Relaxed structures: Fd-3m Ge(100) on P63/mmc K3P(0001)

5 cells of Ge(100) on 3 of K3P(0001), with [001] along [11-20]; the film is strained by +3.6% and −0.3% in the plane and −1.5% along its normal. The learned potential PET-MAD placed the film on the substrate, for up to three pairs of terminations. DFT then relaxed up to 6 Å on each side of the interface, with the rest of the substrate held and the rest of the film rigid, and the same atoms of each slab alone.

The interface (Ge80H10K45P15), relaxed in r2SCAN+rVV10:
150
Lattice="5.6418 0 0 -2.8209 14.6578 0 0 0 60.48" pbc="T T F"
K 0.009 3.259 6.965
K 2.83 8.145 6.965
K 0.009 13.031 6.965
K 0.009 -0.001 8.708
P 2.817 1.619 8.723
K 2.83 4.884 8.708
P -0.004 6.505 8.723
K 0.009 9.77 8.708
P 2.817 11.391 8.723
K -0.001 3.256 10.416
K 2.82 8.141 10.416
K -0.001 13.027 10.416
K 2.821 1.629 12.046
K 0 6.515 12.046
K 2.821 11.4 12.046
K 0 0 13.73
P 0 3.257 13.73
K 2.821 4.886 13.73
P 2.821 8.143 13.73
K 0 9.772 13.73
P 0 13.029 13.73
K 2.821 1.629 15.413
K 0 6.515 15.413
K 2.821 11.4 15.413
K 0 3.257 17.03
K 2.821 8.143 17.03
K 0 13.029 17.03
K 0 0 18.713
P 2.821 1.629 18.713
K 2.821 4.886 18.713
P 0 6.515 18.713
K 0 9.772 18.713
P 2.821 11.4 18.713
K 0 3.257 20.396
K 2.821 8.143 20.396
K 0 13.029 20.396
K 2.821 1.629 22.013
K 0 6.515 22.013
K 2.821 11.4 22.013
K 0 0 23.697
P 0 3.257 23.697
K 2.821 4.886 23.697
P 2.821 8.143 23.697
K 0 9.772 23.697
P 0 13.029 23.697
K 2.821 1.629 25.38
K 0 6.515 25.38
K 2.821 11.4 25.38
K 2.829 7.569 26.864
K 0.03 13.397 27.265
K 0.042 3.358 27.801
P 0.046 6.745 28.322
K -0.07 9.932 28.363
P 2.67 1.493 29.082
P 2.484 11.875 29.066
K 2.998 4.874 29.404
K 5.508 0.352 29.894
K 2.913 8.805 29.959
K -0.583 12.944 30.488
K 0.519 6.096 31.219
Ge 2.991 1.511 31.444
Ge 4.905 3.224 31.49
Ge 2.111 11.736 31.486
Ge 0.222 9.859 31.638
Ge 3.437 7.144 32.458
Ge 1.185 14.011 32.802
Ge 1.053 2.243 32.946
Ge 3.794 4.83 33.049
Ge -1.584 10.988 33.017
Ge 1.332 8.288 33.28
Ge -0.324 12.677 34.322
Ge 5.355 0.741 34.37
Ge -0.376 6.851 34.404
Ge 2.321 3.655 34.532
Ge 2.624 9.79 34.638
Ge 3.922 2.26 35.82
Ge 1.015 5.275 35.843
Ge 1.044 11.21 35.839
Ge 3.914 8.209 35.94
Ge -1.716 14.031 35.854
Ge 2.489 0.865 37.26
Ge -0.332 3.797 37.26
Ge 2.488 6.728 37.26
Ge -0.332 9.66 37.26
Ge 2.488 12.591 37.26
Ge 1.078 2.331 38.654
Ge 3.899 5.263 38.654
Ge 1.078 8.194 38.654
Ge -1.743 11.126 38.654
Ge 1.078 14.057 38.654
Ge 5.309 0.865 40.048
Ge 2.488 3.797 40.048
Ge -0.332 6.728 40.048
Ge 2.488 9.66 40.048
Ge -0.332 12.591 40.048
Ge 3.899 2.331 41.442
Ge 1.078 5.263 41.442
Ge 3.899 8.194 41.442
Ge 1.078 11.126 41.442
Ge -1.743 14.057 41.442
Ge 2.489 0.865 42.836
Ge -0.332 3.797 42.836
Ge 2.488 6.728 42.836
Ge -0.332 9.66 42.836
Ge 2.488 12.591 42.836
Ge 1.078 2.331 44.23
Ge 3.899 5.263 44.23
Ge 1.078 8.194 44.23
Ge -1.743 11.126 44.23
Ge 1.078 14.057 44.23
Ge 5.309 0.865 45.624
Ge 2.488 3.797 45.624
Ge -0.332 6.728 45.624
Ge 2.488 9.66 45.624
Ge -0.332 12.591 45.624
Ge 3.899 2.331 47.017
Ge 1.078 5.263 47.017
Ge 3.899 8.194 47.017
Ge 1.078 11.126 47.017
Ge -1.743 14.057 47.017
Ge 2.488 0.867 48.413
Ge -0.333 3.798 48.413
Ge 2.488 6.73 48.413
Ge -0.333 9.661 48.413
Ge 2.488 12.593 48.413
Ge 1.077 2.332 49.815
Ge 3.898 5.263 49.815
Ge 1.077 8.195 49.815
Ge -1.744 11.126 49.815
Ge 1.077 14.058 49.815
Ge 5.306 0.868 51.201
Ge 2.485 3.8 51.201
Ge -0.336 6.731 51.201
Ge 2.485 9.663 51.201
Ge -0.336 12.594 51.201
Ge 3.904 2.34 52.559
Ge 1.083 5.271 52.559
Ge 3.904 8.203 52.559
Ge 1.083 11.134 52.559
Ge -1.738 14.066 52.559
H 1.983 0.209 53.486
H 3.016 1.548 53.506
H 4.804 3.141 53.486
H 0.195 4.48 53.506
H 1.983 6.073 53.486
H 3.016 7.411 53.506
H -0.838 9.004 53.486
H 0.195 10.343 53.506
H 1.983 11.936 53.486
H 3.016 13.274 53.506

The strained slab of Fd-3m Ge(100) alone (Ge80H10), relaxed in r2SCAN+rVV10:
90
Lattice="5.6418 0 0 -2.8209 14.6578 0 0 0 35.84" pbc="T T F"
Ge -0.058 4.292 6.908
Ge 2.86 13.154 6.917
Ge -1.325 9.119 7.437
Ge 1.706 0.252 7.703
Ge 1.591 6.057 7.769
Ge -1.676 11.358 8.344
Ge 0.937 2.479 8.434
Ge 3.841 5.231 8.508
Ge 0.822 8.288 8.475
Ge 1.085 14.061 8.489
Ge 2.538 9.603 9.764
Ge 5.265 0.884 9.914
Ge 2.516 3.673 9.921
Ge -0.245 12.537 9.942
Ge -0.428 6.663 9.99
Ge 1.1 5.199 11.305
Ge 3.879 8.21 11.336
Ge 1.149 11.067 11.307
Ge -1.719 14.032 11.286
Ge 3.923 2.313 11.378
Ge 2.499 0.847 12.721
Ge -0.322 3.779 12.721
Ge 2.499 6.71 12.721
Ge -0.322 9.642 12.721
Ge 2.499 12.573 12.721
Ge 1.089 2.313 14.115
Ge 3.91 5.245 14.115
Ge 1.089 8.176 14.115
Ge -1.732 11.108 14.115
Ge 1.089 14.039 14.115
Ge 5.32 0.847 15.509
Ge 2.499 3.779 15.509
Ge -0.322 6.71 15.509
Ge 2.499 9.642 15.509
Ge -0.322 12.573 15.509
Ge 3.91 2.313 16.903
Ge 1.089 5.245 16.903
Ge 3.91 8.176 16.903
Ge 1.089 11.108 16.903
Ge -1.732 14.039 16.903
Ge 2.499 0.847 18.297
Ge -0.322 3.779 18.297
Ge 2.499 6.71 18.297
Ge -0.322 9.642 18.297
Ge 2.499 12.573 18.297
Ge 1.089 2.313 19.691
Ge 3.91 5.245 19.691
Ge 1.089 8.176 19.691
Ge -1.732 11.108 19.691
Ge 1.089 14.039 19.691
Ge 5.32 0.847 21.085
Ge 2.499 3.779 21.085
Ge -0.322 6.71 21.085
Ge 2.499 9.642 21.085
Ge -0.322 12.573 21.085
Ge 3.91 2.313 22.479
Ge 1.089 5.245 22.479
Ge 3.91 8.176 22.479
Ge 1.089 11.108 22.479
Ge -1.732 14.039 22.479
Ge 2.498 0.849 23.875
Ge -0.322 3.78 23.875
Ge 2.498 6.712 23.875
Ge -0.322 9.643 23.875
Ge 2.498 12.575 23.875
Ge 1.088 2.314 25.276
Ge 3.909 5.245 25.276
Ge 1.088 8.177 25.276
Ge -1.733 11.108 25.276
Ge 1.088 14.04 25.276
Ge 5.317 0.85 26.663
Ge 2.496 3.781 26.663
Ge -0.325 6.713 26.663
Ge 2.496 9.645 26.663
Ge -0.325 12.576 26.663
Ge 3.914 2.322 28.02
Ge 1.094 5.253 28.02
Ge 3.914 8.185 28.02
Ge 1.094 11.116 28.02
Ge -1.727 14.048 28.02
H 1.994 0.192 28.947
H 4.815 3.123 28.947
H 1.994 6.055 28.947
H -0.827 8.986 28.947
H 1.994 11.918 28.947
H 3.026 1.53 28.967
H 0.206 4.462 28.967
H 3.026 7.393 28.967
H 0.206 10.325 28.967
H 3.026 13.256 28.967
